Relaxed structures: Fm-3m SrF2(111) on I4/m Ga2Te5(100)

4 cells of SrF2(111) on 1 of Ga2Te5(100), with [1-21] along [001]; the film is strained by −1.8% and −3.0% in the plane and +2.3% along its normal. The learned potential PET-MAD placed the film on the substrate, for up to three pairs of terminations. DFT then relaxed up to 6 Å on each side of the interface, with the rest of the substrate held and the rest of the film rigid, and the same atoms of each slab alone.

The interface (48 F, 12 Ga, 24 Sr and 30 Te atoms), relaxed in r2SCAN+rVV10:
114
Lattice="6.8613 0 0 0 8.0161 0 0 0 57.6" pbc="T T F"
Te 3.429 1.285 6.739
Te 6.859 6.47 6.658
Ga 1.668 7.83 8.064
Ga 5.191 7.83 8.066
Te 3.432 3.82 8.342
Te 6.86 1.382 9.451
Te 3.429 6.614 9.662
Te 0 5.334 10.613
Te 3.429 2.45 10.754
Te 0 0 12.101
Ga 1.715 4.008 12.101
Ga 5.146 4.008 12.101
Te 3.431 5.493 13.465
Te 0 2.644 13.586
Te 3.431 1.364 14.624
Te 0 6.531 14.746
Ga 1.715 0 16.109
Ga 5.146 0 16.109
Te 3.431 4.008 16.109
Te 0 1.485 17.473
Te 3.431 6.652 17.594
Te 0 5.372 18.632
Te 3.431 2.523 18.754
Te 0 0 20.117
Ga 1.715 4.008 20.117
Ga 5.146 4.008 20.117
Te 3.431 5.493 21.481
Te 0 2.644 21.602
Te 3.431 1.364 22.64
Te 0 6.531 22.762
Ga 1.715 0 24.125
Ga 5.146 0 24.125
Te 3.431 4.008 24.125
Te 6.861 1.536 25.498
Te 3.43 6.683 25.616
Te 6.854 5.413 26.55
Te 3.428 2.614 26.777
Te 6.859 0.167 27.903
Ga 1.758 4.189 28.147
Ga 5.085 4.204 28.151
Te 6.85 2.722 29.468
Te 3.408 5.637 29.495
F 1.266 0.771 32.179
F 4.688 2.775 32.193
F 1.224 4.806 32.199
F 4.735 6.837 32.209
Sr 3.551 4.795 33.014
Sr 3.555 0.791 33.059
Sr 0.118 2.79 33.071
Sr 0.131 6.803 33.084
F 2.414 2.797 33.936
F 5.834 4.795 33.945
F 2.43 6.797 33.94
F 5.851 0.795 33.961
F 3.542 0.792 35.56
F 0.115 2.797 35.57
F 3.542 4.797 35.554
F 0.117 6.802 35.569
Sr 2.409 2.798 36.442
Sr 5.833 4.798 36.444
Sr 2.412 6.8 36.444
Sr 5.838 0.792 36.452
F 1.27 0.791 37.322
F 4.701 2.795 37.322
F 1.27 4.799 37.322
F 4.701 6.803 37.322
F 5.831 0.793 38.975
F 2.4 2.797 38.975
F 5.831 4.801 38.975
F 2.4 6.805 38.975
Sr 1.264 0.793 39.854
Sr 4.695 2.797 39.854
Sr 1.264 4.801 39.854
Sr 4.695 6.805 39.854
F 3.557 0.791 40.733
F 0.127 2.795 40.733
F 3.557 4.799 40.733
F 0.127 6.803 40.733
F 1.257 0.793 42.385
F 4.688 2.797 42.385
F 1.257 4.801 42.385
F 4.688 6.805 42.385
Sr 3.551 0.793 43.264
Sr 0.121 2.797 43.264
Sr 3.551 4.801 43.264
Sr 0.121 6.805 43.264
F 5.845 0.791 44.143
F 2.414 2.795 44.143
F 5.845 4.799 44.143
F 2.414 6.803 44.143
F 3.544 0.793 45.796
F 0.113 2.797 45.796
F 3.544 4.801 45.796
F 0.113 6.805 45.796
Sr 5.838 0.793 46.678
Sr 2.407 2.797 46.678
Sr 5.838 4.801 46.678
Sr 2.407 6.805 46.678
F 1.271 0.792 47.561
F 4.702 2.796 47.561
F 1.271 4.8 47.561
F 4.702 6.804 47.561
F 5.833 0.791 49.181
F 2.402 2.795 49.181
F 5.833 4.799 49.181
F 2.402 6.803 49.181
Sr 1.264 0.79 50.069
Sr 4.694 2.794 50.069
Sr 1.264 4.798 50.069
Sr 4.694 6.802 50.069
F 3.555 0.79 50.944
F 0.125 2.794 50.944
F 3.555 4.798 50.944
F 0.125 6.802 50.944

The strained slab of Fm-3m SrF2(111) alone (48 F and 24 Sr atoms), relaxed in r2SCAN+rVV10:
72
Lattice="6.8613 0 0 0 8.0161 0 0 0 32" pbc="T T F"
F 1.26 0.8 6.614
F 4.691 2.804 6.614
F 1.26 4.808 6.614
F 4.691 6.812 6.614
Sr 3.55 0.799 7.489
Sr 0.119 2.803 7.489
Sr 3.55 4.807 7.489
Sr 0.119 6.811 7.489
F 5.843 0.798 8.378
F 2.412 2.802 8.378
F 5.843 4.806 8.378
F 2.412 6.81 8.378
F 3.541 0.799 9.997
F 0.11 2.803 9.997
F 3.541 4.807 9.997
F 0.11 6.811 9.997
Sr 5.833 0.799 10.881
Sr 2.403 2.803 10.881
Sr 5.833 4.807 10.881
Sr 2.403 6.811 10.881
F 1.266 0.799 11.763
F 4.697 2.803 11.763
F 1.266 4.807 11.763
F 4.697 6.811 11.763
F 5.827 0.8 13.416
F 2.396 2.804 13.416
F 5.827 4.808 13.416
F 2.396 6.812 13.416
Sr 1.26 0.8 14.295
Sr 4.691 2.804 14.295
Sr 1.26 4.808 14.295
Sr 4.691 6.812 14.295
F 3.553 0.799 15.174
F 0.123 2.803 15.174
F 3.553 4.807 15.174
F 0.123 6.811 15.174
F 1.253 0.8 16.826
F 4.684 2.804 16.826
F 1.253 4.808 16.826
F 4.684 6.812 16.826
Sr 3.547 0.8 17.706
Sr 0.117 2.804 17.706
Sr 3.547 4.808 17.706
Sr 0.117 6.812 17.706
F 5.84 0.799 18.584
F 2.41 2.803 18.584
F 5.84 4.807 18.584
F 2.41 6.811 18.584
F 3.54 0.8 20.237
F 0.109 2.804 20.237
F 3.54 4.808 20.237
F 0.109 6.812 20.237
Sr 5.834 0.8 21.119
Sr 2.403 2.804 21.119
Sr 5.834 4.808 21.119
Sr 2.403 6.812 21.119
F 1.267 0.799 22.002
F 4.698 2.803 22.002
F 1.267 4.807 22.002
F 4.698 6.811 22.002
F 5.829 0.798 23.622
F 2.398 2.802 23.622
F 5.829 4.806 23.622
F 2.398 6.81 23.622
Sr 1.26 0.798 24.51
Sr 4.69 2.802 24.51
Sr 1.26 4.806 24.51
Sr 4.69 6.81 24.51
F 3.551 0.798 25.386
F 0.121 2.802 25.386
F 3.551 4.806 25.386
F 0.121 6.81 25.386
